Relaxed point defects in Cd2SiO4 (Fddd)

Each is one defect in a periodic cell, named by the atoms that it adds and removes. Nearby atoms may have rearranged, and its site needn't be the most stable one. Unless it was free, the lattice is the bulk crystal's, which may come from another functional.

O in place of one Si atom (Cd16O33Si7, charge -2), loosely relaxed in r2SCAN:
56
Lattice="6.013 -5.9348 4.9074 -6.013 -5.9348 4.9074 6.013 -5.9348 -4.9074" pbc="T T T"
Cd 5.202 -7.405 -3.034
O 7.437 -8.335 -2.19
O 5.531 -5.578 -2.177
Cd 3.748 -4.478 -1.829
Si 2.168 -7.397 -1.258
Cd 9.739 -10.457 -0.566
Cd 0.723 -4.464 -0.581
Cd 3.75 -10.306 -0.533
O 3.265 -8.179 -0.334
O 1.258 -6.587 -0.158
O 0.232 -2.327 -0.182
O 1.709 -11.203 -0.115
O 7.683 -11.242 0.184
O 5.83 -9.505 0.187
O 2.772 -3.579 0.206
O 4.719 -5.285 0.391
Cd 5.338 -7.35 0.458
O 0.548 -10.774 0.726
Cd -0.634 -7.563 0.673
Si 6.763 -10.368 1.225
Si 3.698 -4.414 1.274
Cd 5.243 -13.331 1.889
Cd 2.353 -7.432 1.926
O 5.835 -11.244 2.247
O 7.697 -9.494 2.239
O -1.24 -3.577 2.215
O 2.741 -5.318 2.254
O 8.893 -12.395 2.541
O 1.904 -9.349 2.482
O 4.57 -8.368 2.544
O 6.275 -6.546 2.649
O 7.221 -14.254 2.702
O 3.224 -12.491 2.655
O -1.701 -8.286 2.685
O 0.113 -6.513 2.7
Cd 3.725 -10.358 3.023
Cd 0.732 -4.447 3.039
Si 5.33 -7.445 3.633
Si 2.346 -13.371 3.72
Si -0.797 -7.397 3.722
Cd 0.778 -10.372 4.036
O 4.257 -6.65 4.581
O 3.327 -14.225 4.733
O -1.753 -6.526 4.735
O 1.446 -12.494 4.767
O 0.12 -8.268 4.761
O 5.828 -15.7 4.888
O 4.714 -11.3 5.105
O 2.819 -9.527 5.225
Cd 2.201 -7.451 5.422
Cd -3.812 -7.354 5.548
Si 3.812 -10.416 6.147
Cd 2.301 -13.348 6.797
O 2.938 -11.288 7.211
O -1.464 -9.432 7.224
Cd 0.738 -10.4 7.694

O in place of one Si atom (Cd16O33Si7, charge -4), loosely relaxed in r2SCAN:
56
Lattice="6.013 -5.9348 4.9074 -6.013 -5.9348 4.9074 6.013 -5.9348 -4.9074" pbc="T T T"
Cd 5.449 -7.325 -3.335
O 7.464 -8.285 -2.197
Cd 3.68 -4.427 -2.001
O 5.181 -5.919 -1.808
Si 2.116 -7.412 -1.325
Cd 9.646 -10.389 -0.478
Cd 3.767 -10.304 -0.516
O 3.262 -8.164 -0.452
O 1.248 -6.622 -0.181
O 1.913 -11.428 -0.062
O 7.607 -11.231 0.139
O 5.828 -9.424 0.135
Cd 5.314 -7.219 0.11
O 2.766 -3.72 0.149
Cd -0.772 -7.557 0.645
O 4.888 -5.181 0.642
O 1.143 -11.764 1.204
Si 6.736 -10.3 1.179
Si 3.707 -4.398 1.333
Cd 2.342 -7.407 1.816
Cd 5.364 -13.321 1.916
O 5.799 -11.151 2.215
O 7.691 -9.441 2.178
O -1.15 -3.495 2.17
O 1.927 -9.347 2.337
O 2.719 -5.313 2.273
O 8.634 -12.336 2.435
O 4.533 -8.274 2.359
O 7.19 -14.373 2.728
O 0.14 -6.543 2.655
O 6.306 -6.452 2.714
O 3.421 -12.519 2.791
O -1.828 -8.204 2.845
Cd 3.718 -10.322 2.996
Cd 0.727 -4.422 3.001
Si 5.308 -7.448 3.508
Si 2.344 -13.304 3.726
Cd 0.676 -10.401 3.689
Si -0.735 -7.386 3.735
Cd 6.728 -10.465 4.272
O 6.184 -8.375 4.542
O 4.244 -6.662 4.492
O 1.454 -12.292 4.649
O 0.209 -8.333 4.676
O -1.514 -6.466 4.836
O 3.055 -14.194 4.887
O 3 -9.471 5.125
O 5.451 -15.567 5.243
O 4.766 -11.323 5.165
Cd 2.228 -7.47 5.349
Cd -3.56 -7.542 5.544
Si 3.881 -10.358 6.151
Cd 2.208 -13.186 6.802
O 3.016 -11.187 7.248
O -1.706 -9.246 7.276
Cd 0.511 -10.366 8.4

O in place of one Si atom (Cd16O33Si7, charge +1, atomic moments summing to 0.8 μB), loosely relaxed in r2SCAN:
56
Lattice="6.013 -5.9348 4.9074 -6.013 -5.9348 4.9074 6.013 -5.9348 -4.9074" pbc="T T T"
Cd 5.239 -7.426 -3.015
O 3.101 -6.501 -2.277
O 7.364 -8.31 -2.22
Cd 3.648 -4.399 -1.859
Si 2.219 -7.409 -1.244
Cd 9.723 -10.425 -0.597
Cd 3.835 -10.322 -0.624
Cd 0.753 -4.447 -0.565
O 3.198 -8.24 -0.222
O 1.263 -6.567 -0.203
O 1.758 -11.131 0.139
O 7.681 -11.251 0.186
O 0.067 -9.556 0.227
O 5.815 -9.499 0.213
O 2.837 -3.582 0.206
O 4.715 -5.342 0.256
Cd -0.743 -7.392 0.618
Cd 5.281 -7.415 0.599
O 0.882 -10.392 1.073
Si 6.756 -10.385 1.222
Si 3.762 -4.456 1.242
Cd 2.255 -7.403 1.814
Cd 5.259 -13.361 1.855
O 1.674 -9.632 2.016
O 5.837 -11.273 2.245
O 7.667 -9.486 2.242
O -1.336 -3.554 2.219
O 2.804 -5.321 2.252
O 3.176 -12.471 2.626
O -1.7 -8.265 2.611
O 7.305 -14.238 2.652
O -0.383 -11.352 2.662
O 4.249 -8.287 2.727
O 0.202 -6.56 2.665
O 6.181 -6.564 2.67
Cd 3.825 -10.423 3.033
Cd 0.746 -4.459 3.014
Si 2.311 -13.375 3.692
Si -0.777 -7.419 3.671
Si 5.245 -7.414 3.71
Cd 0.764 -10.409 4.374
O 3.33 -14.239 4.661
O 0.157 -8.306 4.683
O 6.213 -8.274 4.724
O -1.738 -6.541 4.679
O 1.402 -12.527 4.758
O 4.355 -6.516 4.757
O 4.687 -11.234 5.102
O 2.781 -9.519 5.081
Cd -3.77 -7.426 5.529
Cd 2.233 -7.413 5.492
Si 3.735 -10.371 6.114
Cd 2.258 -13.341 6.797
O 2.819 -11.238 7.164
O -1.327 -9.515 7.187
Cd 0.746 -10.397 7.826

O in place of one Si atom (Cd16O33Si7, charge -1, atomic moments summing to 0.9 μB), loosely relaxed in r2SCAN:
56
Lattice="6.013 -5.9348 4.9074 -6.013 -5.9348 4.9074 6.013 -5.9348 -4.9074" pbc="T T T"
Cd 5.216 -7.403 -2.987
O 2.986 -6.501 -2.297
O 7.407 -8.347 -2.204
Cd 3.755 -4.468 -1.878
Si 2.177 -7.421 -1.234
Cd 9.748 -10.457 -0.586
Cd 3.774 -10.335 -0.592
Cd 0.751 -4.465 -0.591
O 3.205 -8.247 -0.262
O 1.248 -6.594 -0.162
O 0.247 -2.338 -0.167
O 1.633 -11.142 -0.045
O 7.689 -11.264 0.185
O 5.826 -9.527 0.191
O 2.806 -3.602 0.19
O 4.728 -5.335 0.308
Cd -0.705 -7.468 0.646
Cd 5.301 -7.412 0.555
O 0.748 -10.397 0.811
Si 6.76 -10.396 1.222
Si 3.725 -4.465 1.238
Cd 5.229 -13.362 1.882
Cd 2.292 -7.462 1.913
O 5.831 -11.275 2.24
O 7.692 -9.518 2.236
O 2.774 -5.36 2.232
O -1.276 -3.569 2.232
O -0.395 -11.398 2.536
O 1.884 -9.402 2.53
O 3.202 -12.509 2.642
O -1.707 -8.281 2.646
O 4.505 -8.342 2.614
O 7.248 -14.242 2.672
O 6.278 -6.56 2.671
O 0.108 -6.516 2.701
Cd 3.755 -10.386 3.026
Cd 0.749 -4.464 3.024
Si 2.319 -13.386 3.709
Si -0.819 -7.406 3.71
Si 5.33 -7.435 3.678
Cd 0.748 -10.4 4.142
O 3.312 -14.247 4.704
O 4.317 -6.601 4.656
O -1.81 -6.543 4.704
O 1.406 -12.524 4.756
O 0.094 -8.269 4.757
O 5.879 -15.588 4.875
O 4.705 -11.256 5.093
O 2.796 -9.51 5.203
Cd 2.21 -7.44 5.463
Cd -3.815 -7.385 5.551
Si 3.786 -10.391 6.137
Cd 2.282 -13.365 6.789
O 2.901 -11.284 7.182
O -1.412 -9.503 7.195
Cd 0.745 -10.399 7.666

O in place of one Si atom (Cd16O33Si7, charge +3, atomic moments summing to 0.9 μB), loosely relaxed in r2SCAN:
56
Lattice="6.013 -5.9348 4.9074 -6.013 -5.9348 4.9074 6.013 -5.9348 -4.9074" pbc="T T T"
Cd 5.201 -7.505 -3.02
O 7.31 -8.262 -2.292
O 3.236 -6.578 -2.189
Cd 3.639 -4.427 -1.919
Si 2.253 -7.47 -1.215
Cd 9.626 -10.427 -0.664
Cd 3.891 -10.364 -0.643
Cd 0.788 -4.47 -0.537
O 3.147 -8.359 -0.155
O 1.273 -6.623 -0.193
O 2.841 -3.61 0.115
O 7.691 -11.281 0.19
O 5.834 -9.516 0.196
O 4.72 -5.353 0.186
Cd 5.27 -7.451 0.596
O 0.236 -11.073 0.803
Si 6.778 -10.39 1.211
Si 3.79 -4.422 1.168
O 2.214 -10.214 1.534
Cd 5.261 -13.336 1.813
Cd 2.32 -7.271 1.846
O -0.266 -11.155 2.042
O 7.682 -9.484 2.226
O 2.817 -5.227 2.212
O -1.328 -3.638 2.249
O 5.897 -11.303 2.251
O 1.583 -9.437 2.279
O 3.142 -12.423 2.536
O -1.642 -8.328 2.532
O 7.334 -14.242 2.642
O 4.256 -8.307 2.69
O 0.227 -6.574 2.652
O 6.179 -6.551 2.684
Cd 0.74 -4.444 3.005
Cd 4.023 -10.455 3.167
Si 2.277 -13.331 3.613
Si -0.777 -7.448 3.618
Si 5.225 -7.422 3.696
Cd 0.731 -10.405 4.528
O 3.295 -14.199 4.58
O -1.807 -6.583 4.599
O 1.35 -12.478 4.663
O 0.143 -8.314 4.663
O 6.215 -8.265 4.717
O 4.278 -6.569 4.725
O 5.854 -15.922 5.014
O 2.801 -9.563 5.099
O 4.699 -11.302 5.158
Cd 5.285 -13.411 5.481
Cd -3.762 -7.49 5.467
Cd 2.242 -7.44 5.483
Si 3.726 -10.428 6.146
Cd 2.266 -13.366 6.73
O -1.301 -9.473 7.095
O 2.776 -11.273 7.19
Cd 0.714 -10.385 7.657

Cd in place of one O atom (Cd17O31Si8, charge +2), loosely relaxed in r2SCAN:
56
Lattice="6.013 -5.9348 4.9074 -6.013 -5.9348 4.9074 6.013 -5.9348 -4.9074" pbc="T T T"
Cd 5.287 -7.398 -3.057
O 7.413 -8.287 -2.315
O 3.223 -6.584 -2.334
Cd 3.743 -4.471 -1.912
Si 2.286 -7.432 -1.301
Cd 3.768 -10.374 -0.597
Cd 9.825 -10.418 -0.577
O 1.299 -6.477 -0.366
O 3.168 -8.268 -0.21
O 0.232 -2.351 -0.18
O 4.655 -5.408 0.145
O 7.763 -11.273 0.157
O 1.745 -11.18 0.245
O 3.095 -3.389 0.196
O 5.821 -9.567 0.256
Cd 1.027 -4.298 0.333
Cd 5.293 -7.453 0.573
Cd -0.797 -7.503 0.654
Si 6.868 -10.394 1.183
Si 0.707 -10.339 1.196
Si 3.821 -4.478 1.184
Cd 5.25 -13.661 1.668
Cd 2.268 -7.365 1.819
O 2.619 -5.227 2.01
O -0.19 -11.244 2.217
O 1.53 -9.372 2.227
O -1.272 -3.569 2.224
O 7.702 -9.581 2.3
O 7.34 -14.256 2.606
O -1.69 -8.291 2.646
O 4.351 -8.329 2.619
O 6.256 -6.613 2.637
O 0.205 -6.531 2.632
O 3.319 -12.46 2.719
Cd 3.39 -10.24 2.962
Cd 5.783 -11.518 3.145
Cd 0.71 -4.431 3.167
Si -0.725 -7.419 3.641
Si 2.296 -13.367 3.673
Si 5.302 -7.473 3.655
Cd 0.67 -10.45 4.328
O 0.225 -8.333 4.634
O 4.322 -6.587 4.623
O 3.182 -14.271 4.708
O 1.334 -12.498 4.67
O -1.603 -6.531 4.712
O 5.815 -15.457 5.029
O 2.85 -9.598 5.086
O 4.851 -11.272 5.158
Cd 2.308 -7.471 5.429
Cd -3.712 -7.301 5.47
Si 3.814 -10.413 6.127
Cd 2.257 -13.394 6.789
O 2.908 -11.307 7.152
O -1.233 -9.741 7.217
Cd 0.855 -10.455 7.934

Cd in place of one O atom (Cd17O31Si8, charge +4), loosely relaxed in r2SCAN:
56
Lattice="6.013 -5.9348 4.9074 -6.013 -5.9348 4.9074 6.013 -5.9348 -4.9074" pbc="T T T"
Cd 5.228 -7.345 -3.103
O 7.358 -8.138 -2.391
O 3.066 -6.513 -2.401
Cd 3.788 -4.388 -1.881
Si 2.174 -7.415 -1.357
O 0.976 -6.385 -0.791
Cd 10.095 -10.606 -0.487
Cd 3.775 -10.243 -0.454
O 8.7 -8.769 -0.172
O 0.287 -2.323 -0.201
O 2.992 -8.13 -0.149
O 6.007 -9.358 0.028
Cd 0.933 -4.342 -0.004
O 7.798 -11.219 0.133
O 4.64 -5.379 0.087
O 1.693 -11.164 0.242
O 3.034 -3.391 0.222
O -0.18 -9.372 0.277
Cd 5.223 -7.392 0.536
Si 7.5 -9.674 0.554
Cd -0.668 -7.313 0.739
Si 3.711 -4.561 1.151
Si 0.742 -10.311 1.276
O 2.456 -5.387 1.785
Cd 5.119 -13.859 1.901
Cd 6.582 -11.546 2.107
Cd 2.37 -7.529 2.054
O -0.279 -11.207 2.19
O 7.671 -9.539 2.172
O -1.369 -3.43 2.342
O 1.685 -9.558 2.382
O 7.298 -14.325 2.556
O 4.482 -8.626 2.585
O 6.144 -6.628 2.597
O -1.805 -8.118 2.803
O 0.254 -6.592 2.773
Cd 0.637 -4.431 2.869
O 3.569 -12.726 3.052
Cd 3.625 -10.514 3.271
Si 5.296 -7.616 3.596
Si 2.232 -13.425 3.708
Si -0.753 -7.348 3.817
Cd 0.685 -10.452 4.381
O 4.187 -6.802 4.499
O 1.458 -12.491 4.781
O 0.12 -8.349 4.793
O -1.477 -6.378 4.976
O 2.759 -9.653 5.19
O 4.818 -11.172 5.312
Cd 2.238 -7.552 5.344
Cd -3.723 -7.292 5.474
Si 3.765 -10.347 6.273
Cd 2.233 -13.228 7.031
O -1.38 -9.945 7.292
O 2.925 -11.218 7.37
Cd 0.835 -10.487 7.965

Cd in place of one O atom (Cd17O31Si8, charge +3, atomic moments summing to 0.7 μB), loosely relaxed in r2SCAN:
56
Lattice="6.013 -5.9348 4.9074 -6.013 -5.9348 4.9074 6.013 -5.9348 -4.9074" pbc="T T T"
Cd 5.219 -7.381 -3.096
O 7.281 -8.237 -2.356
O 3.157 -6.546 -2.368
Cd 3.799 -4.445 -1.886
Si 2.214 -7.39 -1.335
Cd 10.077 -10.616 -0.599
O 1.102 -6.379 -0.639
Cd 3.764 -10.276 -0.494
O 3.058 -8.161 -0.157
O 0.332 -2.37 -0.219
O 8.686 -8.722 -0.124
O 7.934 -11.204 0.009
O 6.03 -9.433 0.119
O 4.671 -5.38 0.124
O 1.695 -11.176 0.238
O -0.205 -9.427 0.245
Cd 0.965 -4.365 0.18
O 3.052 -3.396 0.201
Si 7.553 -9.751 0.581
Cd 5.247 -7.42 0.553
Cd -0.671 -7.351 0.668
Si 3.771 -4.508 1.162
Si 0.731 -10.329 1.259
Cd 5.212 -13.679 1.876
O 2.56 -5.34 1.884
Cd 2.377 -7.496 2
O -0.228 -11.238 2.216
O 7.742 -9.6 2.19
O 1.655 -9.51 2.336
O -1.347 -3.508 2.314
Cd 6.156 -11.173 2.453
O 7.33 -14.298 2.595
O 4.489 -8.599 2.595
O 6.164 -6.625 2.627
O -1.764 -8.2 2.685
O 0.25 -6.62 2.704
O 3.407 -12.726 2.944
Cd 0.633 -4.494 2.968
Cd 3.525 -10.499 3.215
Si 5.318 -7.619 3.626
Si 2.152 -13.451 3.71
Si -0.773 -7.394 3.73
Cd 0.687 -10.425 4.38
O 4.251 -6.813 4.571
O 0.108 -8.338 4.747
O 1.375 -12.488 4.753
O -1.607 -6.437 4.788
O 4.763 -11.216 5.242
O 2.772 -9.577 5.164
Cd 2.188 -7.45 5.424
Cd -3.705 -7.299 5.528
Si 3.746 -10.359 6.219
Cd 2.242 -13.271 7.049
O 2.865 -11.227 7.283
O -1.313 -9.807 7.254
Cd 0.836 -10.457 7.956

Cd in place of one Si atom (Cd17O32Si7, charge -2), loosely relaxed in r2SCAN:
56
Lattice="6.013 -5.9348 4.9074 -6.013 -5.9348 4.9074 6.013 -5.9348 -4.9074" pbc="T T T"
Cd 5.225 -7.419 -3.034
O 7.339 -8.283 -2.255
O 3.059 -6.534 -2.319
Cd 3.738 -4.476 -1.857
Si 2.215 -7.431 -1.256
Cd 3.776 -10.414 -0.599
Cd 9.75 -10.362 -0.603
Cd 0.754 -4.452 -0.6
O 3.193 -8.291 -0.262
O 1.894 -11.436 -0.211
O 1.324 -6.555 -0.2
O 7.693 -11.257 0.198
O 5.833 -9.519 0.198
O 2.748 -3.6 0.179
O 4.592 -5.381 0.273
Cd 5.265 -7.417 0.535
Cd 0.75 -10.365 1.223
Si 6.764 -10.388 1.226
Si 3.68 -4.451 1.224
Cd 5.267 -13.358 1.918
Cd 2.295 -7.412 1.878
O 5.835 -11.257 2.256
O 7.692 -9.518 2.255
O 2.745 -5.298 2.271
O -1.247 -3.598 2.274
O 7.313 -14.244 2.618
O 4.46 -8.304 2.585
O 6.221 -6.531 2.617
O 3.199 -12.484 2.721
O -0.392 -11.433 2.66
O 1.903 -9.331 2.674
O -1.69 -8.289 2.714
O 0.178 -6.554 2.653
Cd 3.78 -10.361 3.056
Cd 0.749 -4.45 3.054
Si 5.303 -7.407 3.649
Si 2.214 -13.342 3.71
Si -0.712 -7.431 3.709
Cd 0.75 -10.388 4.343
O 4.321 -6.548 4.64
O 5.615 -15.262 4.682
O 1.296 -12.465 4.741
O 0.205 -8.309 4.741
O 6.191 -8.283 4.707
O 3.054 -14.24 4.775
O -1.555 -6.536 4.773
O 4.769 -11.231 5.091
O 2.917 -9.46 5.188
Cd 2.251 -7.422 5.444
Cd 5.22 -13.345 5.483
Cd -3.722 -7.42 5.487
Si 3.835 -10.384 6.137
Cd 2.251 -13.353 6.826
O 2.921 -11.314 7.086
O -1.413 -9.463 7.078
Cd 0.752 -10.388 7.92

Cd in place of one Si atom (Cd17O32Si7, charge -1, atomic moments summing to 0.9 μB), loosely relaxed in r2SCAN:
56
Lattice="6.013 -5.9348 4.9074 -6.013 -5.9348 4.9074 6.013 -5.9348 -4.9074" pbc="T T T"
Cd 5.235 -7.446 -3.031
O 7.348 -8.286 -2.255
O 3.122 -6.546 -2.289
Cd 3.743 -4.48 -1.843
Si 2.229 -7.434 -1.247
Cd 3.776 -10.416 -0.616
Cd 9.76 -10.356 -0.607
Cd 0.751 -4.452 -0.601
O 1.838 -11.448 -0.225
O 3.172 -8.318 -0.238
O 1.336 -6.549 -0.199
O 7.699 -11.251 0.2
O 5.828 -9.519 0.2
O 2.766 -3.61 0.178
O 4.623 -5.372 0.272
Cd 5.26 -7.427 0.547
Cd 0.76 -10.395 1.226
Si 6.764 -10.385 1.227
Si 3.698 -4.452 1.229
Cd 5.261 -13.343 1.905
Cd 2.276 -7.386 1.872
O 5.828 -11.251 2.253
O 7.698 -9.519 2.254
O 2.765 -5.292 2.28
O -1.264 -3.608 2.273
O 7.325 -14.221 2.608
O 4.393 -8.288 2.617
O 6.201 -6.547 2.612
O 3.173 -12.453 2.687
O -0.331 -11.442 2.674
O 1.834 -9.326 2.669
O -1.671 -8.315 2.688
O 0.166 -6.546 2.653
Cd 3.773 -10.354 3.063
Cd 0.752 -4.449 3.054
Si 2.229 -13.336 3.698
Si -0.728 -7.433 3.698
Si 5.285 -7.402 3.662
Cd 0.75 -10.387 4.42
O 5.688 -15.264 4.692
O 3.123 -14.223 4.74
O 0.19 -8.288 4.747
O 6.18 -8.289 4.706
O -1.619 -6.547 4.744
O 4.343 -6.521 4.674
O 1.313 -12.484 4.751
O 4.749 -11.229 5.082
O 2.889 -9.466 5.174
Cd 5.237 -13.325 5.485
Cd -3.735 -7.45 5.486
Cd 2.255 -7.408 5.455
Si 3.817 -10.386 6.131
Cd 2.256 -13.362 6.812
O 2.89 -11.306 7.088
O -1.386 -9.466 7.091
Cd 0.751 -10.385 7.845

Si in place of one O atom (Cd16O31Si9, charge +2), loosely relaxed in r2SCAN:
56
Lattice="6.013 -5.9348 4.9074 -6.013 -5.9348 4.9074 6.013 -5.9348 -4.9074" pbc="T T T"
Cd 5.37 -7.437 -3.013
O 3.37 -6.644 -2.408
O 7.335 -8.342 -2.174
Cd 3.775 -4.509 -1.953
Si 2.367 -7.458 -1.431
Cd 3.78 -10.32 -0.77
O 1.265 -6.315 -0.846
Cd 9.729 -10.302 -0.438
O 3.102 -8.162 -0.17
O 0.174 -2.126 -0.14
Cd 1.101 -4.06 0.006
O 4.569 -5.35 0.082
O 1.77 -11.062 0.152
O 3.154 -3.214 0.276
O 7.588 -11.29 0.44
O 5.673 -9.602 0.453
Cd 5.222 -7.415 0.573
Cd -0.898 -7.495 0.79
Si 0.73 -10.281 1.162
Si 3.727 -4.467 1.156
Si 6.661 -10.414 1.488
O 2.384 -5.205 1.744
Cd 5.23 -13.829 1.904
Cd 2.26 -7.345 1.895
O -1.132 -3.694 2.042
O -0.157 -11.233 2.145
O 1.551 -9.355 2.23
O 7.611 -14.449 2.513
O 7.633 -9.561 2.497
O 4.334 -8.231 2.612
O 6.234 -6.542 2.623
O 2.942 -12.267 2.741
O -1.719 -8.321 2.739
O 0.184 -6.594 2.687
Cd 3.556 -10.209 2.752
Si 5.779 -11.935 3.294
Cd 0.741 -4.5 3.285
Si 2.153 -13.295 3.742
Si -0.771 -7.428 3.747
Si 5.235 -7.33 3.65
Cd 0.713 -10.424 4.272
O 4.158 -6.462 4.512
O 3.141 -14.145 4.75
O -1.62 -6.441 4.725
O 1.167 -12.5 4.768
O 5.036 -11.259 4.774
O 0.157 -8.347 4.764
O 2.958 -9.627 4.925
O 5.803 -15.376 5.036
Cd 2.286 -7.498 5.368
Cd -3.652 -7.156 5.575
Si 3.933 -10.463 5.912
Cd 2.181 -13.432 6.853
O 3.129 -11.464 6.893
O -1.363 -9.931 7.31
Cd 0.829 -10.464 7.912

Si in place of one O atom (Cd16O31Si9, charge +4), loosely relaxed in r2SCAN:
56
Lattice="6.013 -5.9348 4.9074 -6.013 -5.9348 4.9074 6.013 -5.9348 -4.9074" pbc="T T T"
Cd 5.342 -7.342 -3.083
O 7.386 -8.273 -2.276
O 2.875 -6.415 -2.316
Cd 3.82 -4.361 -1.867
Si 2.429 -7.553 -1.139
O 1.163 -6.463 -0.652
Cd 9.95 -10.345 -0.582
Cd 3.748 -10.418 -0.534
Cd 0.87 -4.291 -0.082
O 0.232 -2.26 -0.138
O 7.864 -11.19 0.049
O 3.239 -8.26 -0.016
O -0.071 -9.34 0.149
O 4.607 -5.447 0.07
O 1.692 -11.182 0.212
O 2.967 -3.467 0.228
O 5.76 -9.633 0.308
Cd 5.372 -7.446 0.619
Si 6.965 -10.335 1.059
Si 0.736 -10.297 1.211
Si 3.763 -4.567 1.16
Cd 4.93 -13.636 1.68
Cd 2.294 -7.485 2.045
O 2.652 -5.382 2.017
O -0.297 -11.183 2.137
O 1.654 -9.521 2.325
O 7.584 -9.74 2.412
O -1.47 -3.358 2.353
Si 7.083 -12.301 2.524
O 7.371 -14.115 2.617
O -1.752 -8.209 2.644
O 6.249 -6.635 2.611
O 4.38 -8.42 2.702
O 0.189 -6.516 2.658
O 3.347 -12.513 2.799
Cd 0.73 -4.416 2.97
Cd 3.663 -10.402 3.167
Si 2.272 -13.38 3.726
Si 5.299 -7.462 3.658
Si -0.767 -7.382 3.662
Cd 0.683 -10.423 4.334
O 4.309 -6.543 4.59
O 1.325 -12.475 4.7
O 0.174 -8.291 4.672
O -1.673 -6.538 4.743
O 3.097 -14.305 4.806
Cd 2.312 -7.47 5.032
O 2.753 -9.571 5.139
O 4.83 -11.108 5.255
Cd 5.142 -13.283 5.523
Cd -3.789 -7.323 5.467
Si 3.75 -10.295 6.216
Cd 2.258 -13.343 6.84
O 2.86 -11.225 7.228
O -1.236 -9.78 7.151
Cd 0.81 -10.456 7.925

Si in place of one O atom (Cd16O31Si9, charge -2), loosely relaxed in r2SCAN:
56
Lattice="6.013 -5.9348 4.9074 -6.013 -5.9348 4.9074 6.013 -5.9348 -4.9074" pbc="T T T"
Cd 5.282 -7.422 -3.007
O 7.322 -8.307 -2.311
O 3.208 -6.621 -2.251
Cd 3.772 -4.509 -1.901
Si 2.339 -7.531 -1.202
Cd 9.83 -10.304 -0.676
O 1.38 -6.624 -0.22
O 3.259 -8.358 -0.135
O 7.937 -11.21 0.04
Cd 3.919 -10.508 0.049
O 6.299 -9.217 0.017
O 4.594 -5.416 0.133
O 2.806 -3.593 0.144
O -0.195 -9.52 0.167
O 1.663 -11.229 0.262
Cd 5.235 -7.449 0.7
Si 7.05 -10.251 1.023
Si 3.696 -4.516 1.152
Si 0.705 -10.36 1.259
Cd 5.389 -13.67 1.933
Cd 2.18 -7.368 1.862
Si 5.452 -11.326 2.1
O 7.986 -9.469 2.111
O 2.719 -5.281 2.192
O -0.208 -11.251 2.281
O 1.554 -9.417 2.285
O -1.405 -3.501 2.406
O -1.479 -8.447 2.452
O 7.488 -14.396 2.684
O 2.682 -12.171 2.675
O 4.189 -8.043 2.734
O 0.217 -6.551 2.731
O 6.272 -6.607 2.703
Cd 0.644 -4.437 2.93
Cd 3.591 -10.191 3.176
Si -0.779 -7.514 3.588
Si 2.108 -13.282 3.672
Si 5.27 -7.358 3.746
Cd 6.686 -10.412 4.197
O -1.976 -6.742 4.345
Cd 0.716 -10.446 4.358
O 3.249 -14.094 4.523
O 0.134 -8.349 4.686
O 6.164 -8.314 4.729
O 1.21 -12.522 4.819
O 4.444 -6.436 4.802
O 2.855 -9.456 5.183
Cd 5.283 -13.323 5.35
O 4.765 -11.228 5.377
Cd -3.758 -7.412 5.544
Cd 2.251 -7.362 5.503
Si 3.75 -10.337 6.273
Cd 2.404 -13.32 6.783
O 2.743 -11.252 7.133
O -1.259 -9.721 7.085
Cd 0.868 -10.495 8.047

Si in place of one O atom (Cd16O31Si9, charge +3, atomic moments summing to 0.6 μB), loosely relaxed in r2SCAN:
56
Lattice="6.013 -5.9348 4.9074 -6.013 -5.9348 4.9074 6.013 -5.9348 -4.9074" pbc="T T T"
Cd 5.337 -7.427 -3.025
O 3.313 -6.616 -2.413
O 7.38 -8.318 -2.227
Cd 3.796 -4.507 -1.938
Si 2.316 -7.437 -1.436
O 1.209 -6.319 -0.777
Cd 3.774 -10.332 -0.733
Cd 9.77 -10.336 -0.478
O 3.075 -8.164 -0.206
O 4.608 -5.336 0.103
Cd 1.14 -4.052 0.057
O 1.781 -11.08 0.164
O 3.183 -3.202 0.265
O 7.593 -11.298 0.366
O 5.66 -9.603 0.448
Cd 5.224 -7.408 0.555
Cd -0.916 -7.545 0.812
Si 0.732 -10.289 1.157
Si 3.77 -4.434 1.168
Si 6.7 -10.415 1.395
Cd 5.22 -13.727 1.757
O 2.438 -5.192 1.77
Cd 2.265 -7.339 1.877
O -0.151 -11.243 2.145
O -1.17 -3.671 2.088
O 1.548 -9.356 2.224
O 7.459 -14.35 2.502
O 7.579 -9.64 2.52
O 4.338 -8.261 2.596
O 0.153 -6.574 2.643
O 6.233 -6.557 2.615
O 3.179 -12.379 2.782
Cd 3.507 -10.218 2.776
O -1.763 -8.302 2.754
Cd 0.742 -4.482 3.229
Si 5.743 -11.875 3.424
Si 5.238 -7.362 3.638
Si 2.209 -13.334 3.74
Si -0.765 -7.417 3.725
Cd 0.71 -10.429 4.287
O 4.167 -6.489 4.504
O 1.211 -12.503 4.72
O 0.203 -8.336 4.697
O 3.115 -14.215 4.796
O 6.177 -8.096 4.765
O -1.573 -6.459 4.781
O 5.008 -11.269 4.854
O 2.942 -9.638 4.949
O 5.815 -15.388 5.023
Cd 2.303 -7.504 5.344
Cd -3.685 -7.17 5.57
Si 3.895 -10.454 5.972
Cd 2.163 -13.449 6.87
O 3.071 -11.434 6.959
O -1.326 -9.824 7.299
Cd 0.841 -10.454 7.888
